Relaxed structures from a DFT study of the aqueous equilibrium [Cr(H2O)6]³⁺ + C4H4O6²⁻ ⇌ [Cr(C4H4O6)(H2O)4]⁺ + 2 H2O; ligand, in any protonation state: L-tartrate

They can include metastable forms and fragments. Learned potentials proposed many of the starting structures.

A dissolved species (4 C, 1 Cr, 12 H and 10 O atoms, charge +1, quartet), relaxed in B3LYP-D4 in a continuum of water:
27
pbc="F F F"
Cr 0.44 1.189 -0.176
O -1.251 0.643 0.599
C -1.896 -0.465 0.455
O -2.954 -0.721 1.034
C -1.309 -1.507 -0.506
O -1.962 -2.753 -0.345
C 0.222 -1.69 -0.334
O 0.922 -0.549 -0.671
C 0.575 -2.221 1.067
O -0.055 -3.319 1.45
O 1.406 -1.703 1.798
H -1.457 -1.12 -1.529
H 0.503 -2.513 -1.021
O -0.054 3.143 0.309
O -0.436 1.513 -1.988
O 1.418 0.966 1.572
O 2.188 1.962 -0.942
H -2.782 -2.577 0.156
H -0.796 -3.516 0.821
H -0.727 3.267 1
H 0.676 3.748 0.523
H -0.115 0.959 -2.721
H -0.446 2.43 -2.313
H 0.996 1.353 2.358
H 1.535 -0.007 1.752
H 3 1.716 -0.466
H 2.359 1.774 -1.881

A dissolved species (4 C, 1 Cr, 10 H and 9 O atoms, charge +1, quartet), relaxed in B3LYP-D4 in a continuum of water:
24
pbc="F F F"
Cr 0.642 -0.618 -0.588
O -0.677 0.383 -1.596
C -1.157 1.453 -1.029
O -2.039 2.156 -1.503
C -0.547 1.745 0.348
O 0.781 1.182 0.29
C -1.328 1.079 1.499
O -2.531 1.771 1.706
C -1.578 -0.432 1.32
O -0.677 -1.141 0.716
O -2.598 -0.912 1.809
H -0.481 2.826 0.525
H -0.672 1.153 2.391
O 2.108 -1.424 0.561
O 0.29 -2.318 -1.609
O 2.081 -0.195 -1.961
H 1.264 1.274 1.134
H -3.18 1.123 2.034
H 2.829 -1.907 0.12
H 1.817 -1.978 1.307
H 1.046 -2.726 -2.068
H -0.164 -3.032 -1.127
H 1.826 0.433 -2.659
H 2.943 0.107 -1.623

A dissolved species (4 C, 1 Cr, 12 H and 10 O atoms, charge +1, quartet), relaxed in B3LYP-D4 in a continuum of water:
27
pbc="F F F"
Cr 1.044 0.094 0.887
O 1.749 0.014 -0.917
C 0.95 0.435 -1.854
O 1.237 0.445 -3.048
C -0.414 0.921 -1.328
O -0.42 0.925 0.069
C -1.531 0.021 -1.89
O -1.354 -1.331 -1.472
C -2.892 0.53 -1.408
O -3.285 1.659 -1.625
O -3.628 -0.345 -0.736
H -0.579 1.936 -1.733
H -1.531 0.088 -2.988
O 2.019 1.872 1.189
O 0.233 0.306 2.757
O 2.685 -0.862 1.718
O 0.237 -1.753 0.652
H -1.321 -1.923 -2.24
H -3.132 -1.191 -0.68
H 2.346 2.046 2.089
H 2.766 2.042 0.59
H 0.43 -0.383 3.415
H -0.727 0.456 2.795
H 2.556 -1.765 2.055
H 3.212 -0.391 2.386
H -0.404 -1.751 -0.108
H -0.246 -2.094 1.424

A dissolved species (4 C, 1 Cr, 12 H and 10 O atoms, charge +1, quartet), relaxed in B3LYP-D4 in a continuum of water:
27
pbc="F F F"
Cr -0.149 -0.875 -1.04
O -1.347 0.62 -1.326
C -0.994 1.739 -0.762
O -1.644 2.779 -0.833
C 0.329 1.646 0.021
O 0.917 0.39 -0.166
C 0.062 1.918 1.513
O -0.847 0.954 2.04
C 1.384 1.859 2.283
O 2.311 2.61 2.052
O 1.463 0.926 3.222
H 0.987 2.455 -0.346
H -0.341 2.935 1.63
O 1.23 -2.359 -0.732
O -1.384 -2.228 -2.017
O 0.733 -0.508 -2.856
O -1.149 -1.336 0.663
H -1.561 1.39 2.53
H 0.612 0.438 3.251
H 1.819 -2.251 0.034
H 0.909 -3.277 -0.707
H -0.978 -2.825 -2.668
H -1.969 -2.778 -1.469
H 0.13 -0.382 -3.609
H 1.398 -1.157 -3.145
H -0.811 -2.112 1.141
H -1.111 -0.571 1.296

A dissolved species (4 C, 1 Cr, 14 H and 11 O atoms, charge +1, quartet), relaxed in B3LYP-D4 in a continuum of water:
30
pbc="F F F"
Cr -0.784 -0.056 1.352
O -0.027 -0.697 -0.304
C 1.188 -1.062 -0.545
O 1.973 -1.512 0.3
C 1.634 -0.903 -2
O 3.042 -0.953 -2.09
C 1.098 0.386 -2.687
O -0.034 0.093 -3.478
C 0.762 1.498 -1.676
O 1.641 1.791 -0.821
O -0.393 1.999 -1.743
H 1.178 -1.748 -2.549
H 1.922 0.751 -3.325
O -1.89 1.266 0.323
O 0.403 -1.275 2.424
O -2.207 -1.479 1.241
O -1.624 0.628 3.064
O 0.631 1.34 1.514
H 1.048 1.659 0.643
H -2.343 -1.904 0.376
H -2.486 1.076 2.996
H -1.389 1.632 -0.469
H 1.149 -1.527 1.805
H -0.726 0.718 -3.182
H 3.371 -1.423 -1.304
H -3.089 -1.259 1.59
H 0.379 2.128 2.026
H -2.737 0.928 -0.015
H -1.687 0.011 3.815
H -0.006 -2.106 2.723

A dissolved species (4 C, 1 Cr, 10 H and 9 O atoms, charge +1, quartet), relaxed in B3LYP-D4 in a continuum of water:
24
pbc="F F F"
Cr 0.784 0.304 0.769
O 1.052 0.981 -1.041
C -0.064 1.147 -1.692
O -0.138 1.49 -2.869
C -1.302 0.806 -0.84
O -0.964 0.922 0.513
C -1.777 -0.647 -1.111
O -2.356 -0.887 -2.368
C -0.685 -1.674 -0.809
O 0.247 -1.48 -0.016
O -0.767 -2.826 -1.408
H -2.134 1.476 -1.111
H -2.557 -0.846 -0.356
O 2.713 -0.436 0.92
O 0.386 -0.382 2.653
O 1.501 2.043 1.545
H 1.102 2.33 2.385
H 1.089 -0.311 3.322
H 2.818 -1.391 1.074
H -1.777 -0.56 -3.078
H 1.459 2.811 0.948
H 3.318 0.009 1.537
H -1.52 -2.825 -2.038
H -0.429 -0.055 3.071

A dissolved species (4 C, 1 Cr, 14 H and 11 O atoms, charge +1, quartet), relaxed in B3LYP-D4 in a continuum of water:
30
pbc="F F F"
Cr -0.248 1.089 1.1
O 0.454 0.386 -0.551
C -0.166 0.192 -1.669
O -1.162 0.824 -2.043
C 0.422 -0.909 -2.553
O -0.521 -1.316 -3.521
C 0.945 -2.143 -1.766
O 2.347 -2.073 -1.606
C 0.264 -2.301 -0.394
O -0.996 -2.267 -0.364
O 1.022 -2.403 0.609
H 1.311 -0.462 -3.039
H 0.678 -3.023 -2.376
O -1.484 2.331 0.109
O 0.958 -0.195 2.059
O -1.732 -0.251 1.093
O -0.871 1.829 2.879
O 1.172 2.529 1.095
H 1.881 2.429 0.436
H -1.529 -1.126 0.621
H -1.643 2.423 2.858
H -1.172 3.248 0.016
H 0.998 -1.094 1.607
H 2.504 -2.186 -0.648
H -1.142 -0.579 -3.658
H -2.099 -0.468 1.966
H 1.607 2.716 1.946
H -1.55 1.953 -0.817
H -1.02 1.204 3.611
H 0.77 -0.357 2.999

A dissolved species with 12 outer waters (4 C, 1 Cr, 36 H and 22 O atoms, charge +1, quartet), relaxed in B3LYP-D4 in a continuum of water:
63
pbc="F F F"
Cr -0.075 -0.141 -0.644
O -2.014 -0.328 -0.421
C -2.801 -1.249 -0.828
O -4.02 -1.263 -0.587
C -2.195 -2.401 -1.63
O -3.126 -3.458 -1.779
C -0.896 -2.936 -0.964
O 0.131 -2.014 -1
C -1.194 -3.458 0.452
O -2.153 -4.365 0.547
O -0.601 -3.088 1.456
H -1.897 -2.002 -2.615
H -0.612 -3.834 -1.547
O -0.376 1.838 -0.186
O -0.329 0.254 -2.605
O 0.314 -0.559 1.274
O 1.908 0.175 -0.856
H -4.006 -3.095 -1.556
H -2.639 -4.429 -0.315
H -1.092 2.014 0.484
H 0.419 2.395 0.05
H 0.426 -0.006 -3.214
H -0.581 1.191 -2.811
H -0.072 -0.003 2.008
H 0.071 -1.5 1.452
H 2.356 0.442 -0.005
H 2.111 0.91 -1.5
O 3.095 1.152 1.337
H 4.078 1.111 1.402
H 2.736 1.018 2.25
O -2.498 -1.319 3.335
H -3.142 -0.853 2.753
H -2.035 -1.946 2.754
O -2.313 2.242 1.63
H -2.706 3.121 1.73
H -3.065 1.597 1.617
O 2.008 0.961 3.846
H 1.033 0.89 3.738
H 2.264 0.168 4.341
O -0.719 0.776 3.327
H -1.256 1.452 2.854
H -1.352 0.035 3.499
O 1.654 -0.535 -4.165
H 1.926 -1.347 -3.66
H 2.397 0.081 -4.076
O 2.084 -2.744 -2.653
H 2.921 -2.75 -2.165
H 1.392 -2.487 -1.982
O -1.141 2.82 -2.704
H -0.919 2.761 -1.75
H -0.557 3.506 -3.061
O 2.379 2.364 -2.339
H 1.609 2.516 -2.908
H 2.209 2.907 -1.537
O 1.836 3.251 0.234
H 2.397 2.596 0.73
H 1.842 4.073 0.745
O 5.84 1.04 1.499
H 6.207 0.259 1.055
H 6.269 1.792 1.06
O -4.183 0.24 1.721
H -5.09 0.398 2.024
H -4.261 -0.238 0.859

A dissolved species with 12 outer waters (4 C, 1 Cr, 36 H and 22 O atoms, charge +1, quartet), relaxed in B3LYP-D4 in a continuum of water:
63
pbc="F F F"
Cr 0.235 0.826 -0.026
O 0.537 1.19 -1.937
C -0.473 1.673 -2.579
O -0.432 2.033 -3.762
C -1.779 1.725 -1.769
O -1.511 1.498 -0.418
C -2.737 0.663 -2.361
O -2.154 -0.629 -2.395
C -4.024 0.588 -1.538
O -4.691 1.554 -1.232
O -4.376 -0.648 -1.187
H -2.243 2.714 -1.928
H -3.028 0.979 -3.376
O 0.953 2.699 0.34
O -0.203 0.621 1.951
O 2.091 0.051 0.27
O -0.35 -1.051 -0.471
H -1.914 -0.896 -3.335
H -3.686 -1.254 -1.55
H 1.114 2.864 1.301
H 1.832 2.879 -0.099
H 0.078 -0.224 2.407
H -1.187 0.748 2.111
H 2.134 -0.899 0.554
H 2.717 0.566 0.854
H -1.022 -1.015 -1.202
H -0.777 -1.576 0.266
O 3.692 1.564 1.76
H 3.057 1.966 2.39
H 4.413 1.147 2.29
O 1.43 2.603 3.019
H 1.148 3.209 3.72
H 0.758 1.891 2.971
O 0.649 0.203 -5.493
H 0.418 0.932 -4.87
H 1.493 -0.149 -5.17
O 2.188 -2.507 1.151
H 3.056 -2.924 1.255
H 1.595 -3.191 0.741
O -1.532 -1.313 -4.846
H -0.699 -0.844 -5.112
H -1.333 -2.259 -4.919
O 0.347 -4.292 0.229
H 0.242 -4.284 -0.735
H -0.439 -3.815 0.572
O -1.485 -2.541 1.419
H -0.977 -2.286 2.218
H -2.403 -2.204 1.541
O 3.456 3.094 -0.521
H 3.765 2.557 0.245
H 3.688 2.575 -1.306
O 0.524 -1.644 3.108
H 1.255 -2.006 2.549
H 0.832 -1.653 4.026
O -2.787 1.138 1.92
H -3.273 0.286 1.892
H -2.569 1.336 0.975
O -3.986 -1.375 1.592
H -4.721 -1.723 2.119
H -4.348 -1.219 0.7
O 5.745 0.401 3.169
H 5.44 -0.152 3.906
H 6.258 -0.204 2.61
